Relaxed point defects in Hf3ZrO8 (P1)

Each is one defect in a periodic cell, named by the atoms that it adds and removes. Nearby atoms may have rearranged, and its site needn't be the most stable one. Unless it was free, the lattice is the bulk crystal's, which may come from another functional.

Ti in place of one Zr atom (Hf24O64TiZr7, charge -2, atomic moments summing to 1.7 μB), loosely relaxed in r2SCAN:
96
Lattice="-0.0023 -0.0165 10.5124 10.0809 -0.0064 5.2557 -0.0294 10.1297 5.2562" pbc="T T T"
Hf 0.034 0.007 0.042
O 0.959 0.751 1.718
Hf 0.034 2.48 2.272
O 1.652 3.306 3.174
O 4.138 1.293 3.749
O 6.753 0.7 4.403
O 1.633 0.795 4.408
O 1.675 5.809 4.408
Hf 2.672 2.5 4.861
Hf 0.012 0.006 5.225
Hf 5.005 0.008 5.211
Hf -0.01 5.057 5.248
Hf 5.022 5.064 5.259
O 1.021 3.281 5.814
O 6.055 3.265 5.801
O 0.974 8.302 5.784
O 3.654 1.281 6.301
O 8.689 1.268 6.28
O 3.66 6.335 6.284
O 3.694 3.799 6.493
O 0.963 0.719 7.021
O 6.002 0.723 6.997
O 0.953 5.778 7.021
O 6.004 5.792 7.01
Hf -0.003 2.526 7.533
Hf 5.02 2.524 7.532
Hf -0.002 7.607 7.541
Hf 4.981 7.638 7.529
Zr 2.681 0.007 7.858
Zr 7.705 -0.004 7.864
Zr 2.663 5.055 7.874
Zr 7.706 5.057 7.872
Ti 2.667 10.087 7.931
O 1.683 3.213 8.425
O 6.707 3.224 8.424
O 1.655 8.251 8.444
O 6.729 8.277 8.409
O 4.054 1.268 8.913
O 9.063 1.266 8.917
O 4.045 6.309 8.92
O 9.09 6.33 8.917
O 4.051 3.78 9.143
O 4.114 8.806 9.107
O 9.071 3.788 9.156
O 1.7 0.701 9.639
O 6.707 0.713 9.646
O 1.673 5.766 9.661
O 6.712 5.778 9.655
Hf 2.669 7.62 10.12
Hf 2.694 2.51 10.19
Hf 7.708 2.52 10.17
Hf 7.716 7.599 10.158
Hf 5.006 -0.011 10.533
Hf -0.015 5.051 10.516
Hf 5.018 5.059 10.513
O 1.014 3.27 11.048
O 6.056 3.279 11.067
O 1.002 8.341 11.064
O 6.051 8.323 11.059
O 3.74 1.314 11.502
O 8.723 1.269 11.529
O 8.699 6.325 11.53
O 3.665 6.354 11.536
O 3.666 8.872 11.714
O 8.705 8.852 11.748
O 3.672 3.811 11.755
O 8.724 3.783 11.759
O 6.043 0.715 12.266
O 0.961 5.804 12.263
O 5.998 5.792 12.271
Hf 4.991 2.49 12.804
Hf -0.02 7.607 12.792
Hf 5.013 7.61 12.773
Zr 7.732 -0.019 13.135
Zr 2.666 5.088 13.139
Zr 7.7 5.053 13.124
O 6.715 3.208 13.679
O 1.678 8.283 13.675
O 6.709 8.273 13.679
O 9.11 1.264 14.188
O 4.056 6.345 14.192
O 9.082 6.323 14.181
O 4.057 8.864 14.346
O 4.043 3.801 14.376
O 9.092 3.783 14.39
O 9.075 8.85 14.386
O 6.714 5.765 14.914
Hf 7.721 2.508 15.415
Hf 2.689 7.623 15.437
Hf 7.709 7.589 15.422
O 6.047 8.32 16.315
O 8.702 6.325 16.793
O 3.657 8.836 16.935
O 8.731 3.768 17.01
O 8.707 8.844 16.995
O 9.091 8.84 19.638

Ti in place of one Zr atom (Hf48O128TiZr15), relaxed in r2SCAN:
192
Lattice="10.0538 10.1398 -0.0004 -10.1103 10.1361 0.0004 10.0798 -0.0146 10.5119" pbc="T T T"
Hf -5.054 5.083 0.004
Hf -0.014 5.068 0
Hf 5.028 5.075 -0.001
Hf -5.094 10.155 0.014
O 1 8.345 0.549
O -4.057 13.418 0.546
O 0.992 13.418 0.549
O 0.944 18.448 0.527
O 1.016 3.26 0.557
O -4.074 8.346 0.555
O 6.047 8.351 0.551
O 6.041 13.423 0.55
O -1.377 6.348 1.026
O 3.667 6.36 1.028
O -6.411 11.443 1.004
O -1.383 11.421 1.024
O 3.661 11.427 1.023
O 8.769 11.408 1.03
O -1.4 16.491 1.029
O 3.637 16.517 1.031
O -1.346 3.793 1.244
O 3.682 3.818 1.234
O -1.378 8.87 1.234
O 3.675 8.88 1.234
O 8.719 8.872 1.246
O -1.382 13.943 1.234
O 3.662 13.954 1.232
O -6.472 8.939 1.296
O -4.077 10.875 1.75
O 6.012 10.882 1.748
O 1.118 0.679 1.795
O -4.082 5.813 1.759
O 0.966 5.801 1.753
O 6.006 5.808 1.753
O 0.954 10.871 1.753
O 0.942 15.949 1.758
Hf 0.011 2.538 2.293
Hf -5.094 7.646 2.291
Hf -0.022 7.607 2.28
Hf 5.022 7.61 2.281
Hf -5.099 12.654 2.273
Hf -0.032 12.679 2.279
Hf 5.012 12.683 2.276
Hf -0.039 17.75 2.286
Zr -2.382 5.075 2.611
Zr 2.669 5.078 2.618
Zr -2.389 10.145 2.617
Zr 2.656 10.146 2.616
Zr 7.703 10.142 2.619
Zr -2.405 15.208 2.617
Zr 2.643 15.219 2.617
Ti -7.479 10.116 2.668
O 1.676 3.25 3.176
O -3.382 8.307 3.176
O 1.67 8.3 3.169
O 6.709 8.305 3.172
O -3.391 13.365 3.167
O 1.657 13.376 3.171
O 6.698 13.367 3.171
O 1.653 18.522 3.152
O 3.983 1.224 3.601
O -0.998 6.339 3.667
O 4.049 6.337 3.673
O 9.084 6.346 3.668
O -1.012 11.413 3.669
O 4.038 11.415 3.666
O 9.096 11.405 3.665
O 4.013 16.49 3.672
O 4.061 3.773 3.878
O -0.999 8.865 3.875
O 4.044 8.867 3.876
O 9.083 8.864 3.878
O -1.012 13.937 3.874
O 4.03 13.942 3.873
O 9.076 13.929 3.869
O 4.004 19.007 3.879
O 1.673 5.794 4.399
O 6.712 5.787 4.401
O 11.763 10.815 4.363
O -3.404 10.873 4.391
O 1.66 10.86 4.395
O 6.708 10.859 4.397
O 6.687 15.926 4.398
O 1.63 15.963 4.38
Hf 2.683 2.509 4.888
Hf -2.371 7.601 4.908
Hf 2.673 7.603 4.912
Hf 7.711 7.601 4.912
Hf -2.385 12.677 4.904
Hf 2.66 12.674 4.908
Hf 7.702 12.673 4.911
Hf 2.649 17.759 4.907
Hf -0.011 5.058 5.249
Hf -5.08 10.123 5.24
Hf 10.061 10.125 5.247
Hf 5.023 5.058 5.255
Hf 10.066 5.072 5.25
Hf -0.03 10.134 5.252
Hf 5.016 10.134 5.252
Hf 4.997 15.208 5.254
O 6.06 3.272 5.811
O 1.001 8.337 5.803
O 6.042 8.338 5.807
O 11.08 8.334 5.8
O 0.989 13.413 5.799
O 6.031 13.408 5.8
O 11.068 13.39 5.791
O 6.008 18.474 5.802
O 3.666 6.345 6.286
O 8.706 6.344 6.284
O -1.39 11.413 6.277
O 3.655 11.414 6.276
O 8.699 11.411 6.277
O 13.745 11.413 6.263
O 3.636 16.49 6.279
O 8.682 16.48 6.279
O 3.683 3.792 6.49
O 8.728 3.8 6.491
O -1.371 8.863 6.491
O 3.673 8.867 6.494
O 8.714 8.865 6.493
O 13.75 8.867 6.493
O 3.657 13.938 6.487
O 8.701 13.934 6.488
O 6.02 0.72 7.013
O 0.965 5.786 7.009
O 6.004 5.791 7.014
O 11.045 5.795 7.01
O 0.952 10.864 7.006
O 5.994 10.866 7.005
O 11.047 10.866 6.993
O 5.977 15.932 7.011
Hf 5.041 2.531 7.533
Hf -0.019 7.596 7.533
Hf 5.018 7.599 7.541
Hf 10.057 7.598 7.541
Hf -0.032 12.67 7.535
Hf 5.007 12.672 7.534
Hf 10.05 12.669 7.531
Hf 4.994 17.739 7.538
Zr 2.674 5.065 7.873
Zr 7.708 5.065 7.876
Zr -2.386 10.139 7.871
Zr 2.655 10.137 7.869
Zr 7.692 10.137 7.876
Zr 12.739 10.137 7.872
Zr 2.638 15.205 7.872
Zr 7.683 15.205 7.872
O 6.732 3.216 8.433
O 1.665 8.294 8.426
O 6.705 8.292 8.432
O 11.748 8.297 8.427
O 1.653 13.364 8.424
O 6.696 13.363 8.423
O 11.738 13.361 8.423
O 6.684 18.431 8.428
O 9.106 1.266 8.923
O 4.045 6.341 8.933
O 9.082 6.337 8.931
O 14.124 6.341 8.926
O 4.026 11.408 8.911
O 9.073 11.403 8.921
O 14.114 11.407 8.92
O 9.058 16.477 8.926
O 9.098 3.789 9.136
O 4.032 8.862 9.146
O 9.076 8.858 9.137
O 14.125 8.863 9.133
O 4.03 13.931 9.13
O 9.07 13.93 9.131
O 14.115 13.934 9.133
O 9.061 19.003 9.135
O 6.71 5.785 9.656
O 11.751 5.783 9.655
O 1.658 10.848 9.653
O 6.689 10.854 9.652
O 11.74 10.853 9.651
O 16.792 10.852 9.662
O 6.686 15.923 9.654
O 11.729 15.92 9.654
Hf 7.741 2.518 10.173
Hf 2.664 7.604 10.175
Hf 7.695 7.599 10.175
Hf 12.753 7.599 10.167
Hf 2.665 12.661 10.173
Hf 7.692 12.663 10.167
Hf 12.741 12.67 10.162
Hf 7.686 17.733 10.169
Hf -0.004 10.099 10.504
Hf 10.051 10.126 10.507
Hf 15.098 10.13 10.508
Hf 10.039 15.199 10.509

Ti in place of one Zr atom (Hf48O128TiZr15, charge +2), loosely relaxed in r2SCAN:
192
Lattice="10.0538 10.1398 -0.0004 -10.1103 10.1361 0.0004 10.0798 -0.0146 10.5119" pbc="T T T"
Hf -0.005 5.061 0.013
Hf 5.024 5.062 0.008
Hf -5.055 10.142 0.007
O -4.036 8.336 0.549
O 1.011 8.355 0.549
O 6.048 13.414 0.544
O 1.034 3.25 0.647
O 6.038 8.348 0.552
O -4.058 13.395 0.558
O 1.005 13.437 0.552
O 1.009 18.58 0.595
O -1.366 6.346 1.028
O 3.672 6.354 1.03
O -1.381 11.422 1.025
O 3.68 11.421 1.017
O -1.378 16.498 1.026
O 3.66 16.499 1.016
O -6.463 11.356 1.08
O 8.974 11.402 1.061
O -1.363 8.875 1.234
O 3.685 8.881 1.238
O 8.72 8.873 1.215
O -1.373 13.946 1.232
O 3.67 13.948 1.232
O -1.371 3.796 1.261
O 3.692 3.789 1.258
O -6.369 8.871 1.298
O -4.068 5.785 1.748
O 0.973 10.89 1.735
O 6.064 10.913 1.73
O 0.972 15.991 1.732
O 0.967 5.808 1.762
O 6.021 5.813 1.751
O -4.092 10.858 1.765
Hf -4.998 7.558 2.284
Hf -0.01 7.616 2.284
Hf 5.023 7.611 2.285
Hf -5.069 12.657 2.287
Hf -0.021 12.681 2.28
Hf 5.018 12.689 2.277
Hf -0.011 17.763 2.289
Hf -0.029 2.651 2.389
Zr -2.372 5.093 2.632
Zr 2.677 5.105 2.624
Ti -7.113 9.962 2.638
Zr 7.708 10.137 2.622
Zr -2.366 10.151 2.617
Zr 2.663 10.15 2.619
Zr -2.387 15.214 2.61
Zr 2.652 15.22 2.613
O 11.38 10.98 2.673
O 1.731 18.507 3.147
O -3.349 8.297 3.173
O 1.676 8.314 3.174
O 6.717 8.316 3.168
O -3.385 13.371 3.173
O 1.654 13.395 3.18
O 6.695 13.383 3.19
O 1.661 3.356 3.257
O 4.01 1.231 3.66
O 4.063 6.348 3.681
O -0.988 6.352 3.675
O 9.094 6.353 3.661
O -1.001 11.42 3.667
O 4.045 11.421 3.668
O 9.046 11.436 3.705
O 4.018 16.497 3.675
O 4.087 3.793 3.884
O -0.989 8.878 3.879
O 4.047 8.875 3.888
O 9.096 8.863 3.859
O -1.008 13.943 3.88
O 4.03 13.949 3.88
O 9.061 13.956 3.888
O 4.044 19.029 3.863
O 11.606 10.904 4.142
O 1.685 5.834 4.407
O 6.726 5.796 4.394
O -3.388 10.877 4.393
O 1.663 10.873 4.401
O 6.701 10.85 4.411
O 6.676 15.946 4.394
O 1.629 15.968 4.382
Hf 2.733 2.621 4.92
Hf -2.359 7.61 4.916
Hf 2.68 7.62 4.921
Hf 7.699 7.586 4.903
Hf -2.374 12.682 4.908
Hf 2.665 12.679 4.916
Hf 7.666 12.678 4.928
Hf 2.628 17.741 4.913
Hf 5.061 0.016 5.271
Hf 0.01 5.08 5.254
Hf 5.047 5.087 5.263
Hf 10.069 5.07 5.255
Hf -0.019 10.14 5.256
Hf 5.009 10.137 5.268
Hf 9.925 10.106 5.301
Hf 4.993 15.21 5.263
O 6.067 3.28 5.821
O 1.009 8.349 5.817
O 6.034 8.326 5.806
O 11.071 8.365 5.788
O 0.999 13.416 5.823
O 6.016 13.414 5.825
O 11.09 13.429 5.812
O 6.017 18.502 5.804
O 13.712 11.425 6.243
O 8.712 6.349 6.283
O 3.677 6.354 6.288
O -1.387 11.41 6.273
O 3.646 11.419 6.298
O 8.654 11.413 6.318
O 3.634 16.486 6.281
O 8.688 16.478 6.274
O 3.687 3.81 6.478
O 8.736 3.799 6.502
O -1.372 8.86 6.484
O 3.669 8.878 6.529
O 8.695 8.87 6.485
O 13.749 8.876 6.472
O 3.655 13.939 6.505
O 8.712 13.932 6.488
O 11.082 10.896 6.862
O 6.001 0.742 7.019
O 0.975 5.806 7.006
O 6.015 5.794 7.018
O 11.057 5.807 7.009
O 0.954 10.861 7.045
O 5.974 10.861 7.03
O 5.982 15.944 7.009
Hf 5.045 2.552 7.545
Hf -0.025 7.585 7.517
Hf 5.023 7.6 7.548
Hf 10.065 7.589 7.543
Hf -0.027 12.669 7.543
Hf 10.054 12.678 7.53
Hf 4.978 17.735 7.531
Hf 4.993 12.67 7.556
Zr -2.413 10.123 7.841
Zr 2.67 5.074 7.872
Zr 7.715 5.057 7.884
Zr 2.654 10.137 7.902
Zr 7.672 10.144 7.902
Zr 12.742 10.14 7.862
Zr 2.639 15.197 7.887
Zr 7.679 15.194 7.864
O 6.701 8.305 8.441
O 11.749 8.304 8.417
O 6.696 13.357 8.433
O 11.739 13.373 8.426
O 6.658 18.428 8.427
O 6.736 3.207 8.456
O 1.621 8.33 8.471
O 1.644 13.356 8.477
O 9.083 1.238 8.896
O 4.037 6.337 8.924
O 9.094 6.323 8.93
O 14.123 6.337 8.929
O 9.088 11.399 8.92
O 14.124 11.406 8.91
O 9.049 16.463 8.917
O 4.015 11.401 8.964
O 9.085 8.852 9.127
O 14.118 8.868 9.125
O 4.026 13.923 9.148
O 9.076 13.924 9.128
O 14.113 13.93 9.123
O 9.015 18.96 9.092
O 9.104 3.765 9.163
O 4.015 8.852 9.18
O 11.729 10.866 9.608
O 11.714 15.951 9.64
O 6.714 5.788 9.651
O 11.75 5.784 9.666
O 16.825 10.83 9.68
O 6.701 10.86 9.667
O 6.681 15.902 9.658
O 1.626 10.864 9.779
Hf 7.75 2.498 10.187
Hf 2.657 7.579 10.173
Hf 7.723 7.591 10.167
Hf 12.757 7.6 10.168
Hf 2.657 12.661 10.215
Hf 7.707 12.672 10.17
Hf 12.742 12.663 10.164
Hf 7.646 17.696 10.169
Hf 9.959 20.17 10.368
Hf 5.033 5.048 10.496
Hf 10.056 10.126 10.506
Hf 15.101 10.124 10.502
Hf 10.035 15.198 10.503

Ti in place of one Zr atom (Hf48O128TiZr15, charge -1, atomic moments summing to 0.9 μB), relaxed in r2SCAN:
192
Lattice="10.0538 10.1398 -0.0004 -10.1103 10.1361 0.0004 10.0798 -0.0146 10.5119" pbc="T T T"
Hf -5.054 5.081 0.006
Hf 5.03 5.075 -0.001
Hf -10.078 10.133 0.021
Hf -5.097 10.152 0.012
O 1.021 3.281 0.539
O -4.051 8.345 0.549
O 1.002 8.348 0.546
O 6.044 8.351 0.545
O -4.051 13.424 0.548
O 0.988 13.411 0.546
O 6.035 13.42 0.55
O 0.946 18.446 0.528
O -1.376 6.349 1.026
O 3.67 6.364 1.024
O -1.383 11.421 1.023
O 3.655 11.427 1.025
O 8.705 11.413 1.024
O -6.39 11.462 0.994
O -1.408 16.482 1.022
O 3.634 16.499 1.032
O -1.343 3.794 1.236
O 3.683 3.825 1.236
O -6.446 8.902 1.22
O -1.372 8.871 1.232
O 3.671 8.881 1.23
O 8.709 8.87 1.241
O -1.383 13.938 1.235
O 3.659 13.949 1.234
O 1.028 0.714 1.736
O 0.968 5.811 1.749
O -4.079 5.809 1.756
O 6.006 5.811 1.755
O -4.075 10.869 1.753
O 0.953 10.87 1.753
O 5.995 10.875 1.751
O 0.932 15.925 1.76
Hf 0.032 2.503 2.271
Hf -5.099 7.648 2.276
Hf -0.021 7.609 2.279
Hf 5.021 7.614 2.276
Hf -5.107 12.649 2.285
Hf -0.034 12.678 2.278
Hf 5.009 12.681 2.277
Hf -0.036 17.747 2.286
Zr -2.375 5.069 2.609
Zr 2.671 5.084 2.618
Zr -2.389 10.141 2.618
Zr 2.655 10.148 2.614
Zr 7.701 10.144 2.614
Zr -2.406 15.206 2.615
Zr 2.641 15.218 2.619
Ti -7.453 10.104 2.676
O 1.675 3.264 3.175
O -3.381 8.301 3.169
O 1.67 8.304 3.167
O 6.706 8.303 3.171
O -3.39 13.362 3.169
O 1.657 13.366 3.167
O 6.694 13.368 3.168
O 1.62 18.431 3.188
O 4.08 1.271 3.698
O -0.996 6.339 3.663
O 9.084 6.342 3.672
O 4.048 6.352 3.673
O -1.004 11.412 3.668
O 4.033 11.417 3.666
O 9.077 11.409 3.666
O 4.018 16.487 3.669
O 4.054 3.805 3.872
O -0.998 8.861 3.875
O 4.043 8.873 3.87
O 9.073 8.869 3.882
O -1.012 13.933 3.873
O 4.03 13.939 3.873
O 9.068 13.933 3.879
O 4.001 19.012 3.865
O 1.671 5.804 4.401
O 6.711 5.788 4.399
O -3.369 10.852 4.404
O 1.66 10.858 4.395
O 6.7 10.862 4.393
O 11.751 10.857 4.399
O 1.644 15.922 4.398
O 6.689 15.922 4.398
Hf 2.689 2.507 4.883
Hf -2.375 7.599 4.905
Hf 2.672 7.609 4.909
Hf 7.713 7.604 4.911
Hf -2.387 12.67 4.904
Hf 2.658 12.675 4.906
Hf 7.704 12.674 4.908
Hf 2.637 17.757 4.891
Hf 5.022 0.008 5.231
Hf -0.012 5.057 5.249
Hf -0.032 10.134 5.25
Hf 5.015 10.137 5.248
Hf 10.071 10.132 5.241
Hf 4.996 15.21 5.25
Hf 5.021 5.064 5.254
Hf 10.065 5.066 5.252
O 6.057 3.272 5.806
O 1 8.34 5.802
O 6.04 8.34 5.802
O 11.078 8.337 5.814
O 0.986 13.405 5.796
O 6.029 13.409 5.798
O 11.07 13.402 5.804
O 6.008 18.469 5.796
O 3.664 6.349 6.285
O 8.705 6.345 6.283
O -1.387 11.413 6.281
O 3.655 11.417 6.272
O 8.699 11.415 6.277
O 13.732 11.42 6.299
O 3.637 16.487 6.28
O 8.68 16.483 6.279
O 3.69 3.802 6.494
O 8.725 3.799 6.49
O -1.372 8.866 6.488
O 3.671 8.868 6.482
O 8.707 8.864 6.496
O 13.748 8.875 6.485
O 3.655 13.938 6.485
O 8.697 13.935 6.491
O 6.02 0.729 7.009
O 0.965 5.791 7.013
O 6.005 5.795 7.014
O 11.042 5.793 7.011
O 0.949 10.865 7.001
O 5.994 10.866 7.003
O 11.033 10.862 7.015
O 5.977 15.934 7.008
Hf 5.036 2.534 7.536
Hf -0.02 7.603 7.536
Hf 5.018 7.604 7.537
Hf 10.057 7.603 7.538
Hf -0.034 12.67 7.535
Hf 5.007 12.674 7.53
Hf 10.05 12.671 7.531
Hf 4.991 17.744 7.527
Zr 2.672 5.071 7.878
Zr 7.709 5.068 7.874
Zr -2.386 10.139 7.873
Zr 2.655 10.14 7.864
Zr 7.695 10.14 7.874
Zr 12.739 10.142 7.871
Zr 2.64 15.208 7.87
Zr 7.682 15.208 7.872
O 6.728 3.223 8.429
O 1.671 8.294 8.422
O 6.711 8.289 8.424
O 11.748 8.297 8.427
O 1.654 13.365 8.415
O 6.694 13.364 8.422
O 11.738 13.363 8.427
O 6.68 18.432 8.424
O 9.102 1.275 8.924
O 4.05 6.343 8.934
O 9.083 6.338 8.928
O 14.126 6.343 8.923
O 4.03 11.409 8.903
O 9.074 11.405 8.924
O 14.115 11.412 8.931
O 9.059 16.477 8.924
O 9.099 3.794 9.131
O 4.045 8.867 9.117
O 9.081 8.861 9.135
O 14.126 8.866 9.127
O 4.031 13.932 9.129
O 9.067 13.931 9.131
O 14.113 13.935 9.135
O 9.055 19 9.128
O 1.667 10.848 9.635
O 6.695 10.854 9.649
O 6.712 5.783 9.655
O 11.754 5.788 9.651
O 11.741 10.855 9.655
O 16.782 10.856 9.655
O 6.686 15.922 9.651
O 11.728 15.917 9.658
Hf 7.737 2.525 10.169
Hf 2.678 7.616 10.178
Hf 7.702 7.599 10.17
Hf 12.754 7.601 10.162
Hf 2.668 12.659 10.173
Hf 7.69 12.663 10.167
Hf 12.741 12.671 10.165
Hf 7.691 17.738 10.166
Hf 10.068 5.057 10.511
Hf 10.052 10.129 10.507
Hf 15.095 10.132 10.507
Hf 10.039 15.197 10.508

Ti in place of one Zr atom (Hf24O64TiZr7, charge +2), loosely relaxed in HSE06:
96
Lattice="-0.0023 -0.0165 10.5124 10.0809 -0.0064 5.2557 -0.0294 10.1297 5.2562" pbc="T T T"
O 1.342 0.844 2.692
O 1.639 3.369 3.261
O 4.01 1.208 3.648
O 1.543 0.775 4.138
O 6.753 0.713 4.403
O 1.638 5.872 4.355
Hf 2.726 2.603 4.915
Hf 0.001 5.069 5.246
Hf 5.064 0.001 5.28
O 1.048 3.309 5.826
O 6.07 3.273 5.8
O 1.034 8.457 5.842
O 3.678 1.273 6.242
O 3.684 6.348 6.246
O 8.998 1.251 6.286
O 3.686 3.797 6.472
O 3.707 8.874 6.566
O 1.027 0.762 6.87
O 6.078 0.773 6.98
O 6.019 5.784 6.974
O 1.005 5.856 6.97
Hf -0.001 2.523 7.518
Hf 5.037 2.536 7.531
Hf 5.059 7.535 7.519
Hf 0.012 7.613 7.527
Hf 10.044 2.634 7.625
Zr 2.659 5.06 7.867
Zr 7.695 5.059 7.863
Ti 2.966 9.933 7.903
O 6.704 3.243 8.438
O 6.687 8.289 8.422
O 1.753 8.37 8.399
O 1.65 3.254 8.459
O 4.03 1.257 8.904
O 9.054 1.274 8.929
O 4.022 6.333 8.905
O 9.059 6.317 8.892
O 4.035 3.787 9.126
O 9.076 3.79 9.129
O 4.045 8.879 9.13
O 6.705 0.716 9.637
O 1.639 5.819 9.617
O 6.685 5.783 9.625
O 1.628 0.747 9.692
Hf 2.676 2.515 10.182
Hf 7.69 2.516 10.165
Hf 2.647 7.581 10.154
Hf 7.673 7.55 10.165
Hf -0.015 5.031 10.489
Hf 5.012 5.04 10.506
O 0.992 8.359 11.04
O 1.035 3.244 11.146
O 6.041 3.256 11.079
O 6.027 8.341 11.057
O 8.681 1.248 11.538
O 3.669 6.332 11.514
O 8.736 6.331 11.512
O 3.633 1.203 11.556
O 8.743 3.776 11.744
O 8.71 8.848 11.715
O 3.683 3.772 11.755
O 3.67 8.867 11.765
O 0.976 5.807 12.227
O 6.027 5.801 12.239
O 5.99 0.711 12.258
Hf 5.014 2.496 12.787
Hf 5.015 7.572 12.783
Zr 7.707 5.033 13.11
Zr 2.659 5.063 13.109
Zr 2.639 10.117 13.129
Zr 7.704 10.106 13.118
O 6.718 3.197 13.697
O 6.687 8.319 13.673
O 1.589 8.357 13.698
O 9.078 1.217 14.119
O 9.073 6.312 14.139
O 4.02 6.317 14.154
O 4.059 3.763 14.382
O 9.085 3.754 14.397
O 3.987 8.845 14.416
O 9.075 8.835 14.356
O 6.699 5.783 14.867
Hf 7.737 2.494 15.417
Hf 7.687 7.55 15.382
Hf 2.641 7.574 15.415
Hf 5.038 5.044 15.742
Hf 5.006 10.109 15.748
Hf 9.927 10.074 15.793
O 6.033 8.316 16.299
O 8.712 6.309 16.754
O 8.71 3.771 17.015
O 8.691 8.839 16.975
Hf 10.047 7.545 18.013
Zr 7.635 10.103 18.36
O 9.021 8.8 19.593
Hf 9.979 10.012 20.853

Ti in place of one Zr atom (Hf24O64TiZr7), loosely relaxed in HSE06:
96
Lattice="-0.0023 -0.0165 10.5124 10.0809 -0.0064 5.2557 -0.0294 10.1297 5.2562" pbc="T T T"
O 1.14 0.688 1.789
Hf 0.009 2.529 2.287
O 1.668 3.263 3.18
O 3.97 1.217 3.581
O 1.701 0.689 4.348
O 6.706 0.749 4.379
O 1.662 5.807 4.384
Hf 2.681 2.501 4.88
Hf -0.01 5.051 5.251
Hf 5.027 5.062 5.262
O 1.029 3.268 5.798
O 6.08 3.296 5.815
O 0.98 8.309 5.795
O 3.714 1.272 6.241
O 8.809 1.258 6.267
O 3.675 6.365 6.278
O 3.696 3.799 6.497
O 3.618 8.934 6.565
O 1.013 0.742 6.977
O 6.06 0.749 6.985
O 0.984 5.807 7
O 6.014 5.82 7.004
Hf -0.001 2.517 7.527
Hf 5.042 2.523 7.522
Hf -0.016 7.589 7.543
Hf 4.988 7.632 7.547
Zr 2.668 5.052 7.875
Zr 7.695 5.055 7.868
Ti 2.594 10.104 7.926
O 1.666 3.25 8.432
O 6.713 3.239 8.434
O 6.69 8.32 8.442
O 1.669 8.397 8.411
O 9.104 1.248 8.901
O 4.041 1.263 8.888
O 4.023 6.337 8.914
O 9.067 6.328 8.908
O 4.045 3.792 9.14
O 9.089 3.777 9.136
O 4.02 8.856 9.143
O 1.673 0.728 9.635
O 6.713 0.728 9.639
O 1.641 5.833 9.622
O 6.702 5.794 9.641
Hf 2.694 2.516 10.168
Hf 7.72 2.513 10.165
Hf 2.673 7.602 10.158
Hf 7.708 7.581 10.166
Hf 5.022 -0.007 10.528
Hf -0.012 5.046 10.509
Hf 5.027 5.051 10.514
Hf -0.022 10.105 10.497
Hf 5.01 10.105 10.491
O 1.028 3.26 11.071
O 6.068 3.28 11.069
O 1.006 8.336 11.062
O 6.049 8.343 11.071
O 3.718 1.292 11.497
O 8.743 1.255 11.515
O 3.673 6.342 11.526
O 8.719 6.326 11.528
O 3.693 3.8 11.759
O 8.74 3.783 11.759
O 8.723 8.849 11.772
O 3.682 8.859 11.764
O 6.05 0.736 12.252
O 0.981 5.794 12.253
O 6.019 5.806 12.257
Hf 5.014 2.497 12.783
Hf -0.022 7.575 12.788
Hf 5.016 7.581 12.797
Zr 7.699 5.038 13.131
Zr 2.666 5.051 13.133
Zr 2.653 10.115 13.126
Zr 7.689 10.111 13.137
O 6.712 3.224 13.692
O 1.648 8.309 13.689
O 6.686 8.307 13.699
O 9.085 1.249 14.157
O 4.028 6.317 14.175
O 9.06 6.319 14.167
O 4.052 3.753 14.399
O 9.083 3.776 14.401
O 4.016 8.849 14.416
O 9.062 8.835 14.405
O 6.694 5.791 14.896
Hf 7.73 2.503 15.417
Hf 2.658 7.584 15.431
Hf 7.69 7.576 15.427
Hf -0.001 10.078 15.764
O 6.015 8.336 16.333
O 8.715 6.315 16.779
O 8.743 3.767 17.022
O 8.716 8.841 17.016
Zr 7.693 10.109 18.381
O 9.068 8.841 19.661
